Relaxed structures: P-3m1 MgCl2(0001) on Fm-3m Na2Se(111)

7 cells of MgCl2(0001) on 4 of Na2Se(111), with [1-540] along [10-1]; the film is strained by −0.4% and −0.4% in the plane and +0.1% along its normal. The learned potential PET-MAD placed the film on the substrate, for up to three pairs of terminations. DFT then relaxed up to 6 Å on each side of the interface, with the rest of the substrate held and the rest of the film rigid, and the same atoms of each slab alone.

The interface (56 Cl, 28 Mg, 40 Na and 20 Se atoms), relaxed in r2SCAN+rVV10:
144
Lattice="9.5255 0 0 -4.7628 8.2494 0 0 0 53.76" pbc="T T F"
Na 2.386 1.377 6.64
Na 7.148 1.377 6.64
Na 0.004 5.501 6.64
Na 4.767 5.501 6.64
Se 0.006 2.751 7.512
Se 4.769 2.751 7.512
Se -2.375 6.876 7.512
Se 2.388 6.876 7.512
Na 0.01 0.006 8.534
Na 4.773 0.006 8.534
Na -2.372 4.131 8.534
Na 2.391 4.131 8.534
Na -0.005 2.747 10.46
Na 4.758 2.747 10.46
Na -2.387 6.872 10.46
Na 2.376 6.872 10.46
Se 0 0 11.435
Se 4.763 0 11.435
Se -2.381 4.125 11.435
Se 2.381 4.125 11.435
Na 2.381 1.375 12.407
Na 7.144 1.375 12.407
Na 0 5.5 12.407
Na 4.763 5.5 12.407
Na 0 0 14.352
Na 4.763 0 14.352
Na -2.381 4.125 14.352
Na 2.381 4.125 14.352
Se 2.381 1.375 15.324
Se 7.144 1.375 15.324
Se 0 5.5 15.324
Se 4.763 5.5 15.324
Na 0 2.75 16.296
Na 4.763 2.75 16.296
Na -2.381 6.875 16.296
Na 2.381 6.875 16.296
Na 2.381 1.375 18.24
Na 7.144 1.375 18.24
Na 0 5.5 18.24
Na 4.763 5.5 18.24
Se 0 2.75 19.213
Se 4.763 2.75 19.213
Se -2.381 6.875 19.213
Se 2.381 6.875 19.213
Na 4.762 0 20.205
Na 9.525 -0.001 20.202
Na -2.381 4.126 20.201
Na 2.382 4.124 20.203
Na 0.002 2.749 22.123
Na 4.764 2.746 22.125
Na -2.377 6.879 22.126
Na 2.376 6.876 22.126
Se 9.523 0 23.135
Se -2.375 4.13 23.133
Se 2.384 4.122 23.138
Se 4.76 0.001 23.15
Na 2.382 1.377 24.01
Na 7.142 1.378 24.007
Na 0.005 5.497 24.009
Na 4.763 5.5 23.967
Cl 0.222 0.935 26.938
Cl 3.611 2.098 26.898
Cl 7.027 3.249 26.94
Cl 0.884 4.461 26.916
Cl 4.312 5.628 26.909
Cl -1.821 6.8 26.892
Cl 1.608 7.998 26.91
Mg 4.306 0.127 28.256
Mg 7.712 1.31 28.337
Mg 1.576 2.49 28.305
Mg 4.989 3.655 28.292
Mg -1.147 4.844 28.3
Mg 2.258 6.031 28.283
Mg -3.85 7.212 28.284
Cl 2.277 0.521 29.661
Cl 5.647 1.692 29.672
Cl -0.454 2.892 29.695
Cl 2.945 4.065 29.655
Cl 6.339 5.241 29.664
Cl 0.221 6.426 29.656
Cl 3.634 7.58 29.673
Cl 0.226 0.916 32.767
Cl 3.628 2.094 32.767
Cl 7.03 3.273 32.767
Cl 0.906 4.451 32.767
Cl 4.308 5.63 32.767
Cl -1.815 6.808 32.767
Cl 1.587 7.987 32.767
Mg 4.308 0.131 34.138
Mg 7.71 1.309 34.138
Mg 1.586 2.488 34.138
Mg 4.988 3.666 34.138
Mg -1.135 4.845 34.138
Mg 2.267 6.023 34.138
Mg -3.857 7.202 34.138
Cl 2.266 0.523 35.509
Cl 5.668 1.702 35.509
Cl -0.456 2.88 35.509
Cl 2.946 4.059 35.509
Cl 6.348 5.237 35.509
Cl 0.225 6.416 35.509
Cl 3.627 7.594 35.509
Cl 0.226 0.916 38.62
Cl 3.628 2.094 38.62
Cl 7.03 3.273 38.62
Cl 0.906 4.451 38.62
Cl 4.308 5.63 38.62
Cl -1.815 6.808 38.62
Cl 1.587 7.987 38.62
Mg 4.308 0.131 39.991
Mg 7.71 1.309 39.991
Mg 1.586 2.488 39.991
Mg 4.988 3.666 39.991
Mg -1.135 4.845 39.991
Mg 2.267 6.023 39.991
Mg -3.857 7.202 39.991
Cl 2.266 0.523 41.362
Cl 5.668 1.702 41.362
Cl -0.456 2.88 41.362
Cl 2.946 4.059 41.362
Cl 6.348 5.237 41.362
Cl 0.225 6.416 41.362
Cl 3.627 7.594 41.362
Cl 0.226 0.914 44.432
Cl 3.627 2.093 44.432
Cl 7.029 3.271 44.432
Cl 0.906 4.45 44.432
Cl 4.308 5.628 44.432
Cl -1.816 6.807 44.432
Cl 1.586 7.985 44.432
Mg 4.306 0.13 45.801
Mg 7.708 1.308 45.801
Mg 1.585 2.487 45.801
Mg 4.987 3.665 45.801
Mg -1.137 4.844 45.801
Mg 2.265 6.022 45.801
Mg -3.859 7.201 45.801
Cl 2.266 0.521 47.181
Cl 5.668 1.7 47.181
Cl -0.456 2.878 47.181
Cl 2.946 4.057 47.181
Cl 6.348 5.236 47.181
Cl 0.224 6.414 47.181
Cl 3.627 7.592 47.181

The strained slab of P-3m1 MgCl2(0001) alone (56 Cl and 28 Mg atoms), relaxed in r2SCAN+rVV10:
84
Lattice="9.5255 0 0 -4.7628 8.2494 0 0 0 33.6" pbc="T T F"
Cl 0.23 0.914 6.678
Cl 3.633 2.091 6.678
Cl 7.035 3.271 6.677
Cl 0.912 4.45 6.678
Cl 4.312 5.629 6.678
Cl -1.81 6.805 6.679
Cl 1.592 7.985 6.677
Mg 4.314 0.131 8.058
Mg 7.716 1.309 8.058
Mg 1.592 2.487 8.058
Mg 4.994 3.666 8.058
Mg -1.13 4.844 8.058
Mg 2.272 6.023 8.058
Mg -3.852 7.202 8.059
Cl 2.274 0.522 9.429
Cl 5.675 1.701 9.429
Cl -0.448 2.878 9.429
Cl 2.954 4.058 9.428
Cl 6.355 5.236 9.428
Cl 0.233 6.414 9.428
Cl 3.634 7.593 9.43
Cl 0.238 0.912 12.509
Cl 3.64 2.091 12.509
Cl 7.042 3.269 12.509
Cl 0.918 4.448 12.509
Cl 4.32 5.626 12.509
Cl -1.804 6.805 12.509
Cl 1.598 7.983 12.509
Mg 4.32 0.128 13.88
Mg 7.722 1.306 13.88
Mg 1.598 2.484 13.88
Mg 5 3.663 13.88
Mg -1.123 4.841 13.88
Mg 2.279 6.02 13.88
Mg -3.845 7.198 13.88
Cl 2.278 0.52 15.252
Cl 5.68 1.698 15.252
Cl -0.444 2.877 15.252
Cl 2.958 4.056 15.252
Cl 6.36 5.234 15.252
Cl 0.237 6.412 15.252
Cl 3.639 7.591 15.252
Cl 0.238 0.912 18.362
Cl 3.64 2.091 18.362
Cl 7.042 3.269 18.362
Cl 0.918 4.448 18.362
Cl 4.32 5.626 18.362
Cl -1.804 6.805 18.362
Cl 1.598 7.983 18.362
Mg 4.32 0.128 19.733
Mg 7.722 1.306 19.733
Mg 1.598 2.484 19.733
Mg 5 3.663 19.733
Mg -1.123 4.841 19.733
Mg 2.279 6.02 19.733
Mg -3.845 7.198 19.733
Cl 2.278 0.52 21.105
Cl 5.68 1.698 21.105
Cl -0.444 2.877 21.105
Cl 2.958 4.056 21.105
Cl 6.36 5.234 21.105
Cl 0.237 6.412 21.105
Cl 3.639 7.591 21.105
Cl 0.237 0.911 24.175
Cl 3.64 2.09 24.175
Cl 7.041 3.268 24.175
Cl 0.918 4.447 24.175
Cl 4.32 5.625 24.175
Cl -1.804 6.803 24.175
Cl 1.598 7.982 24.175
Mg 4.318 0.127 25.544
Mg 7.72 1.305 25.544
Mg 1.597 2.483 25.544
Mg 4.999 3.662 25.544
Mg -1.125 4.84 25.544
Mg 2.277 6.019 25.544
Mg -3.847 7.197 25.544
Cl 2.278 0.518 26.923
Cl 5.68 1.697 26.923
Cl -0.444 2.875 26.923
Cl 2.958 4.054 26.923
Cl 6.36 5.232 26.923
Cl 0.236 6.411 26.923
Cl 3.639 7.589 26.923
